Relaxed structures: amorphous Ge32Sb10Te58

A learned potential made each cell by melting and quenching, and DFT then relaxed it at 0 K.

A cell of the glass, with its volume free (Ge32Sb10Te58), relaxed in r2SCAN+rVV10:
100
Lattice="14.7998 0 0 0 14.7998 0 0 0 14.7998" pbc="T T T"
Ge 2.29 8.541 0.115
Ge 9.299 9.234 0.336
Te 7.148 2.09 0.526
Ge 2.841 1.894 0.577
Te 1.8 11.026 0.599
Ge 10.012 5.401 0.883
Te 13.809 10.085 0.888
Te 5.122 3.985 1.116
Te 0.342 7.169 1.236
Te 4.376 13.561 1.288
Ge 13.784 1.052 1.377
Te 7.334 10.883 1.432
Te 4.382 7.811 1.513
Te 11.94 13.685 1.647
Ge 2.388 5.545 1.895
Te 8.09 7.057 1.856
Te 0.944 3.213 2.149
Ge 6.251 0.358 2.307
Ge 10.978 3.492 2.409
Te 11.154 9.456 2.505
Te 8.571 14.086 2.786
Sb 13.083 11.643 3.286
Te 12.58 5.492 3.363
Sb 4.428 10.365 3.493
Te 0.969 13.469 3.595
Ge 5.851 4.351 3.802
Te 8.69 3.797 3.898
Te 5.271 1.716 4.344
Te 3.259 5.907 4.385
Sb 8.814 11.093 4.688
Te 2.02 9.578 4.835
Te 11.624 1.337 4.899
Sb 0.061 3.041 4.883
Sb 8.627 1.175 5.028
Te 6.271 8.856 5.07
Te 4.543 12.784 5.162
Ge 0.664 0.455 5.495
Te 11.314 12.319 5.665
Ge 11.834 5.423 5.833
Ge 1.977 12.108 5.841
Te 2.49 3.848 6.134
Te 9.45 6.516 6.066
Ge 9.806 9.093 6.309
Te 12.341 9.798 6.413
Ge 11.603 3.111 6.849
Te 8.109 12.882 6.871
Te 2.851 0.467 6.961
Te 13.649 6.794 7.137
Te 6.021 5.516 7.224
Te 13.885 14.124 7.321
Ge 6.105 10.102 7.402
Sb 2.567 7.773 7.528
Ge 5.562 12.556 7.644
Te 9.181 2.833 7.881
Te 13.845 2.629 8.225
Te 6.136 1.531 8.553
Te 8.373 9.395 8.583
Ge 4.512 3.795 8.668
Ge 1.344 13.747 8.652
Te 0.789 9.568 8.97
Ge 2.861 11.389 9.008
Ge 14.266 5.106 9.073
Te 4.553 8.908 9.25
Te 9.684 0.394 9.33
Te 11.305 11.346 9.539
Te 1.978 5.712 9.619
Sb 7.183 6.734 9.602
Te 10.034 6.059 9.864
Ge 13.781 12.3 10.119
Te 1.874 1.221 10.293
Ge 4.204 14.425 10.295
Te 7.231 12.399 10.915
Ge 6.852 2.293 10.958
Te 5.584 4.61 11.184
Ge 0.717 7.776 11.179
Ge 9.446 2.17 11.353
Ge 10.318 13.181 11.383
Te 13.337 5.411 11.507
Ge 11.667 9.594 11.638
Te 2.903 12.227 11.643
Sb 12.856 2.533 11.794
Te 12.803 14.164 11.94
Te 14.232 10.453 12.098
Sb 5.262 10.794 12.327
Ge 9.665 6.621 12.355
Ge 0.629 1.886 12.536
Te 3.09 7.922 12.517
Te 7.78 8.433 12.534
Te 5.114 0.849 12.569
Ge 7.104 13.948 13.023
Te 9.356 0.435 13.475
Te 2.193 3.736 13.48
Te 10.584 11.39 13.501
Te 8.59 4.499 13.556
Te 11.528 7.041 14.162
Ge 13.052 12.4 14.199
Te 0.8 0.011 14.408
Sb 6.378 6.383 14.408
Ge 6.035 12.282 14.513
Te 12.199 2.612 14.558

A cell of the glass, with its volume free (Ge32Sb10Te58), relaxed in r2SCAN+rVV10:
100
Lattice="14.8955 0 0 0 14.8955 0 0 0 14.8955" pbc="T T T"
Sb 9.389 6.29 0.003
Te 1.384 6.771 0.067
Te 7.593 10.263 0.109
Te 8.397 14.163 0.228
Ge 1.407 4.224 0.585
Te 3.528 9.615 0.683
Ge 9.956 11.993 0.885
Te 12.198 13.758 1.199
Te 5.286 5.805 1.309
Te 10.223 2.318 1.37
Te 13.125 5.283 1.693
Te 11.283 8.74 1.72
Ge 5.437 11.348 1.699
Ge 3.945 1.185 1.838
Te 14.867 10.099 1.931
Te 6.497 1.99 2.523
Ge 4.113 7.835 2.539
Ge 12.403 2.918 2.712
Te 8.943 5.494 2.724
Te 14.524 1.499 2.786
Ge 0.824 4.051 3.141
Sb 8.282 8.869 3.098
Sb 12.579 10.851 3.315
Ge 1.656 11.68 3.268
Ge 5.275 4.162 3.394
Te 8.692 11.716 3.397
Sb 11.342 6.652 3.743
Te 4.019 13.565 3.677
Te 2.134 6.771 3.826
Te 3.078 2.792 4.025
Te 5.615 9.238 4.181
Te 9.849 0.229 4.36
Te 14.559 13.131 4.622
Sb 6.654 14.24 4.691
Te 11.827 3.638 5.171
Te 2.349 10.12 5.438
Ge 1.377 0.335 5.527
Te 6.397 5.221 5.492
Te 13.356 9.288 5.609
Ge 14.558 3.854 5.651
Te 9.274 7.999 5.764
Ge 8.821 2.249 5.966
Ge 3.794 12.246 5.965
Te 10.358 12.262 5.967
Sb 12.292 0.571 6.089
Sb 4.15 6.695 6.432
Te 6.343 12.001 6.622
Ge 10.991 9.773 6.695
Te 6.29 1.227 6.845
Ge 14.868 11.568 6.853
Te 14.334 6.13 7.128
Te 14.847 1.765 7.422
Te 2.326 13.704 7.58
Te 12.526 13.027 7.886
Te 10.263 1.133 8.021
Te 3.371 4.576 8.215
Te 6.055 7.958 8.309
Ge 7.292 14.053 8.433
Ge 11.146 3.638 8.507
Te 8.642 4.716 8.845
Ge 4.072 0.967 9.246
Te 11.367 9.152 9.225
Te 1.851 8.47 9.349
Te 14.196 4.956 9.61
Ge 5.644 5.032 9.683
Sb 8.743 10.08 9.984
Ge 0.213 14.192 10.142
Ge 4.368 8.275 10.247
Te 5.351 13.707 10.254
Ge 0.177 10.48 10.416
Ge 11.713 5.851 10.454
Ge 1.633 6.034 10.642
Te 1.77 1.467 10.812
Ge 12.36 11.991 10.778
Te 7.697 1.082 10.983
Te 2.019 12.37 11.064
Te 5.351 2.598 11.173
Te 11.42 3.135 11.22
Ge 8.817 3.485 11.174
Te 9.721 12.307 11.48
Te 8.763 7.859 11.713
Te 5.349 10.254 11.684
Te 4.413 6.21 11.905
Te 13.151 14.374 12.059
Ge 0.228 6.994 12.626
Te 12.476 6.802 12.862
Te 0.077 9.679 13.024
Te 12.194 10.464 13.128
Sb 6.418 8.177 13.291
Te 7.696 4.417 13.448
Ge 7.084 12.461 13.366
Ge 1.825 1.463 13.472
Te 14.684 3.068 13.695
Ge 2.604 12.093 13.838
Ge 13.813 12.687 14.138
Ge 10.815 0.408 14.344
Sb 11.478 4.37 14.404
Te 3.691 3.04 14.55
Te 4.835 13.425 14.589
Te 1.263 14.212 14.893

A cell of the glass, with its volume free (Ge32Sb10Te58), relaxed in r2SCAN+rVV10:
100
Lattice="14.9193 0 0 0 14.9193 0 0 0 14.9193" pbc="T T T"
Ge 10.937 2.695 0.215
Te 0.224 4.433 0.541
Te 6.28 8.362 0.659
Ge 8.141 10.627 0.928
Ge 9.224 14.849 0.89
Te 4.135 1.365 0.958
Ge 8.228 6.608 1.025
Te 10.599 12.463 1.018
Sb 12.915 6.178 1.127
Te 10.328 8.272 1.097
Te 8.5 2.956 1.214
Ge 6.442 12.719 1.33
Ge 4.082 13.592 1.31
Te 0.37 11.645 1.436
Ge 1.788 9.423 1.678
Sb 12.952 1.971 1.904
Te 3.813 5.759 2.142
Ge 1.303 5.566 2.635
Te 0.125 7.909 3.089
Te 3.924 9.98 3.068
Ge 2.362 12.86 3.132
Te 7.486 14.335 3.127
Te 0.903 0.305 3.154
Te 12.533 4.288 3.401
Te 8.007 5.964 3.565
Te 7.856 10.438 3.753
Te 12.199 10.501 3.774
Sb 9.997 12.552 3.759
Sb 9.792 8.338 3.899
Te 11.587 0.55 3.959
Te 4.901 2.21 4.341
Ge 3.879 4.583 4.456
Ge 13.846 13.884 4.565
Te 1.286 4.278 4.939
Te 0.782 11.288 5.089
Ge 2.526 8.948 5.22
Ge 2.558 1.214 5.273
Te 4.01 13.794 5.367
Ge 10.598 4.61 5.664
Te 5.057 6.356 6.011
Te 12.683 7.332 6.023
Te 9.385 2.106 6.278
Ge 11.568 9.819 6.285
Te 7.421 13.519 6.813
Te 14.776 14.827 7.029
Te 4.048 10.143 7.248
Sb 2.293 12.537 7.216
Te 12.743 3.786 7.35
Te 6.939 2.916 7.371
Te 13.979 10.517 7.419
Te 10.778 13.385 7.46
Te 9.135 6.274 7.554
Te 1.166 6.92 7.735
Ge 3.516 5.746 8.011
Ge 13.253 13.006 8.155
Te 3.617 3.168 8.322
Ge 6.195 0.393 8.427
Sb 11.865 6.329 8.54
Te 8.118 9.672 8.555
Sb 10.988 1.841 8.738
Ge 2.615 8.723 9.01
Ge 7.771 12.208 9.046
Ge 7.611 4.869 9.348
Te 11.754 9.461 9.82
Sb 0.931 3.088 10.011
Te 4.505 7.155 9.996
Te 8.497 0.451 10.061
Ge 9.908 13.029 10.133
Te 5.391 12.539 10.157
Te 1.662 0.347 10.305
Te 9.948 3.963 10.449
Te 1.408 10.523 10.474
Te 13.294 12.785 10.788
Ge 14.067 9.216 11.086
Ge 7.697 9.484 11.111
Sb 4.791 3.939 11.165
Te 13.29 2.452 11.382
Te 14.621 6.726 11.544
Ge 14.314 0.094 11.602
Te 5.086 1.134 11.665
Te 5.21 10.088 11.72
Te 8.224 7.042 11.878
Ge 8.603 2.242 12.156
Te 2.219 4.012 12.394
Ge 10.901 8.776 12.483
Te 9.218 10.918 12.692
Ge 5.819 7.457 13.107
Te 10.663 0.867 13.246
Sb 2.706 0.887 13.322
Te 13.276 10.048 13.466
Ge 0.792 12.134 13.715
Te 3.468 12.958 13.697
Te 5.561 4.849 13.945
Te 11.479 4.959 13.891
Ge 8.356 4.81 14.109
Ge 14.55 7.602 14.086
Te 7.285 14.06 14.058
Ge 6.367 1.73 14.17
Te 14.588 14.584 14.162
Te 2.2 8.377 14.274

A cell of the glass, with its volume free (Ge32Sb10Te58), relaxed in r2SCAN+rVV10:
100
Lattice="14.6479 0 0 0 14.6479 0 0 0 14.6479" pbc="T T T"
Te 11.625 9.083 0.022
Sb 13.12 1.449 0.067
Te 3.931 0.538 0.263
Ge 7.88 9.783 0.561
Ge 4.223 10.211 0.942
Ge 8.557 2.847 1.017
Te 0.898 2.561 1.078
Te 2.014 11.657 1.111
Te 13.589 13.23 1.101
Sb 6.24 13.876 1.256
Te 5.15 4.356 1.37
Sb 10.153 6.731 1.526
Ge 14.481 7.294 1.684
Te 9.13 11.931 1.743
Te 10.313 0.993 2.022
Te 12.579 5.455 2.252
Ge 2.365 14.133 2.324
Ge 11.456 10.454 2.388
Ge 6.722 6.26 2.549
Ge 3.819 7.049 2.538
Te 6.124 9.725 2.644
Te 6.563 1.71 3.073
Te 1.527 5.735 3.111
Te 8.876 4.575 3.171
Ge 13.565 13.801 3.629
Te 14.028 9.193 3.651
Te 10.071 8.664 3.871
Te 4.368 13.063 3.86
Te 13.249 1.705 4.05
Ge 8.755 0.661 4.227
Te 3.231 9.174 4.348
Te 2.532 2.176 4.623
Te 11.632 12.311 4.639
Ge 4.732 0.805 4.8
Ge 12.34 7.354 4.768
Te 5.486 5.77 4.946
Te 8.048 12.866 5.099
Ge 11.075 4.051 5.225
Te 0.842 12.834 5.204
Ge 1.238 7.639 5.334
Ge 4.983 8.151 6.173
Te 7.135 9.67 6.168
Te 9.547 2.023 6.353
Te 9.658 6.171 6.51
Ge 13.819 1.386 6.564
Sb 1.735 0.485 6.825
Ge 13.343 11.762 6.826
Te 2.543 5.674 7.054
Te 5.559 1.145 7.221
Te 13.301 3.866 7.178
Sb 7.596 4.305 7.166
Te 3.42 11.257 7.239
Te 12.062 14.155 7.355
Sb 6.48 13.099 7.451
Te 13.038 7.673 7.657
Te 1.141 9.456 7.695
Te 10.356 10.77 8.152
Ge 3.403 7.907 8.376
Ge 8.317 8.767 8.499
Ge 11.068 5.512 8.94
Te 6.384 6.531 8.869
Ge 0.745 5.322 9.156
Te 1.911 2.771 9.384
Te 9.224 3.434 9.421
Te 8.303 14.263 9.389
Ge 4.196 4.535 9.455
Te 0.543 13.178 9.472
Ge 11.938 9.192 9.576
Ge 2.947 12.145 9.629
Te 6.488 10.347 9.926
Ge 12.635 1.381 10.211
Ge 10.591 12.874 10.165
Ge 14.209 9.824 10.735
Te 4.379 14.077 10.65
Te 12.926 4.058 10.783
Te 2.696 6.345 10.881
Te 10.222 7.39 10.87
Sb 7.909 5.56 11.072
Ge 7.109 12.699 11.372
Te 2.596 10.351 11.521
Te 10.555 0.856 11.733
Te 5.535 3.283 11.702
Sb 2.834 2.158 12.028
Ge 5.286 9.091 12.023
Ge 0.752 13.107 12.143
Te 14.465 0.962 12.238
Te 14.093 7.582 12.183
Te 9.497 11.342 12.186
Te 13.361 11.555 12.687
Ge 3.216 12.785 13.085
Sb 4.677 5.636 13.541
Te 7.092 7.26 13.504
Te 7.676 0.278 13.625
Te 1.609 4.3 13.595
Te 12.652 4.383 13.587
Te 9.868 4.429 13.798
Te 5.925 11.22 13.801
Sb 10.114 13.47 14.072
Ge 14.371 9.164 14.354
Te 3.028 8.068 14.644

A cell of the glass, with its volume free (Ge32Sb10Te58), relaxed in r2SCAN+rVV10:
100
Lattice="14.7893 0 0 0 14.7893 0 0 0 14.7893" pbc="T T T"
Te 14.533 5.94 0.047
Te 3.423 13.331 0.003
Te 6.195 4.303 0.181
Te 7.459 12.108 0.246
Ge 4.829 0.685 0.691
Te 5.251 9.039 0.797
Te 12.027 9.327 1.232
Ge 14.572 8.275 1.516
Te 12.465 2.858 1.628
Sb 7.271 14.61 1.583
Te 10.11 5.708 1.704
Te 3.312 7.162 2.023
Te 0.375 14.273 2.094
Sb 1.317 2.298 2.415
Ge 13.404 11.35 2.683
Ge 12.891 0.575 2.766
Te 11.016 13.411 2.832
Te 4.033 1.738 2.966
Te 1.217 10.111 3.042
Ge 10.91 7.802 3.337
Te 8.671 9.345 3.327
Te 1.625 5.306 3.607
Te 13.855 6.466 3.604
Te 9.104 1.905 3.701
Te 6.345 13.379 3.932
Te 6.44 5.6 4.211
Sb 4.501 9.636 4.435
Ge 6.825 8.136 4.719
Te 12.558 10.243 5.028
Ge 0.921 1.708 5.091
Ge 8.287 14.63 5.133
Te 13.057 1.425 5.284
Ge 0.185 8.766 5.266
Te 10.89 5.377 5.489
Te 10.341 13.027 5.492
Sb 14.33 12.598 5.677
Ge 9.252 3.427 5.853
Te 3.289 7.651 6.043
Te 2.155 14.359 6.084
Ge 13.383 4.305 6.157
Te 5.557 2.346 6.354
Ge 7.111 4.463 6.495
Te 1.698 3.592 6.753
Te 4.866 11.265 6.755
Ge 7.592 10.982 6.909
Te 0.938 10.725 7.224
Te 7.412 8.211 7.323
Sb 7.404 0.601 7.505
Te 13.783 6.933 7.627
Te 9.894 1.919 7.914
Te 13.34 13.883 8.043
Te 11.089 9.827 8.133
Sb 4.621 8.541 8.389
Ge 1.019 14.724 8.473
Te 12.865 3.035 8.606
Te 4.282 5.596 8.736
Ge 1.455 6.372 8.917
Ge 7.119 5.399 8.996
Ge 13.859 9.362 8.984
Ge 1.005 2.435 9.092
Sb 5.378 13.691 9.255
Te 9.884 5.652 9.391
Te 7.366 11.645 9.526
Te 3.623 1.963 9.85
Ge 11.027 12.103 9.809
Ge 12.785 5.397 9.915
Sb 9.681 8.37 10.125
Te 1.835 8.784 10.05
Te 2.402 13.116 10.191
Te 7.008 3.013 10.321
Te 10.981 0.403 10.932
Te 13.637 11.8 10.876
Te 0.504 4.833 11.015
Ge 4.665 3.987 11.321
Te 6.627 7.028 11.517
Te 12.324 8.102 11.521
Te 4.769 10.629 11.814
Te 6.299 14.595 11.83
Ge 2.814 0.355 12.01
Ge 9.26 3.712 11.993
Te 9.888 10.956 12.104
Ge 13.097 14.12 12.087
Te 0.133 1.17 12.242
Te 3.38 7.003 12.549
Sb 0.464 7.418 12.519
Te 11.891 4.352 12.702
Ge 12.43 10.49 13.019
Sb 9.451 13.82 13.029
Ge 7.839 5.469 13.142
Ge 5.486 12.587 13.362
Ge 4.707 2.377 13.524
Ge 3.505 9.408 13.761
Ge 11.802 1.897 13.995
Te 9.003 1.968 14.143
Te 0.924 10.024 14.073
Te 2.335 3.482 14.292
Ge 11.72 6.643 14.298
Te 11.985 13.429 14.441
Te 8.83 7.368 14.628
Ge 3.837 5.571 14.787

A cell of the glass, with its volume free (Ge32Sb10Te58), relaxed in r2SCAN+rVV10:
100
Lattice="14.7803 0 0 0 14.7803 0 0 0 14.7803" pbc="T T T"
Te 6.262 5.92 0.031
Te 13.023 8.6 0.068
Te 10.813 14.203 0.28
Te 7.136 1.553 0.439
Ge 8.16 8.333 0.402
Te 2.386 14.602 0.397
Ge 8.793 12.598 0.767
Te 3.941 3.688 0.943
Te 0.255 5.208 0.851
Ge 1.502 10.784 1.213
Ge 13.8 11.358 1.315
Te 9.978 10.386 1.4
Ge 13.912 2.945 1.514
Te 5.614 10.429 1.575
Ge 11.467 5.468 1.753
Te 2.242 8.356 1.991
Ge 7.594 4.558 2.052
Ge 2.746 1.696 2.165
Te 13.996 13.871 2.299
Te 11.424 2.918 2.415
Te 9.301 6.716 2.531
Ge 6.828 0.724 2.918
Te 2.829 12.275 3.009
Te 7.627 13.029 3.062
Ge 4.63 8.588 3.306
Te 13.288 6.343 3.485
Te 0.552 2.177 3.582
Te 13.49 10.029 3.703
Te 5.73 5.354 3.945
Te 4.411 0.953 4.04
Ge 0.62 13.035 4.455
Te 8.285 2.051 4.576
Te 7.805 9.464 4.755
Ge 3.805 10.497 4.829
Sb 12.816 12.443 4.939
Ge 11.415 7.35 5.061
Te 2.068 6.131 5.354
Sb 12.791 3.541 5.532
Ge 5.865 3.137 5.579
Ge 10.241 9.54 5.907
Te 5.281 12.458 5.911
Te 10.382 5.048 6.084
Sb 7.568 6.628 6.161
Te 1.536 0.012 6.259
Te 1.593 10.248 6.286
Te 11.773 1.044 6.607
Te 3.019 3.975 6.726
Te 9.072 12.946 6.722
Te 13.19 8.216 6.934
Ge 7.227 10.961 6.987
Te 5.071 8.111 7.069
Ge 0.247 6.432 7.233
Te 13.564 12.157 7.853
Ge 3.055 12.914 7.925
Te 6.808 4.44 7.96
Te 14.011 4.152 8.056
Te 9.388 8.155 8.16
Ge 2.901 9.126 8.282
Ge 14.438 14.755 8.279
Ge 11.363 6.081 8.497
Te 4.639 0.325 8.613
Ge 4.49 5.578 8.603
Sb 10.869 12.444 8.858
Ge 10.706 0.387 8.964
Te 1.418 7.291 9.431
Sb 6.541 9.369 9.402
Te 8.288 1.235 9.597
Sb 6.806 13.558 9.748
Te 9.568 4.414 9.813
Te 4.056 10.785 9.976
Te 1.775 2.675 10.133
Te 1.316 13.475 10.261
Te 12.332 9.272 10.553
Ge 3.818 4.199 10.679
Ge 3.147 0.521 10.976
Te 5.755 7.03 10.952
Te 11.996 1.07 11.238
Sb 0.092 10.255 11.426
Ge 11.237 3.688 11.626
Te 5.865 2.887 11.738
Te 9.301 12.36 11.66
Te 13.228 5.31 12.102
Ge 7.59 5.212 12.436
Te 5.555 13.658 12.366
Te 2.956 5.802 12.59
Te 6.738 9.615 12.744
Sb 9.454 0.581 12.848
Sb 11.291 10.309 12.984
Te 13.545 12.191 13.03
Te 9.671 7.354 13.053
Ge 1.317 1.454 13.156
Te 0.413 7.984 13.234
Ge 7.404 12.079 13.464
Te 9.684 3.396 13.725
Te 2.698 11.253 13.683
Ge 4.735 1.486 13.923
Ge 1.884 3.865 14.021
Ge 11.826 6.3 14.125
Te 13.617 1.508 14.166
Sb 4.315 8.969 14.315
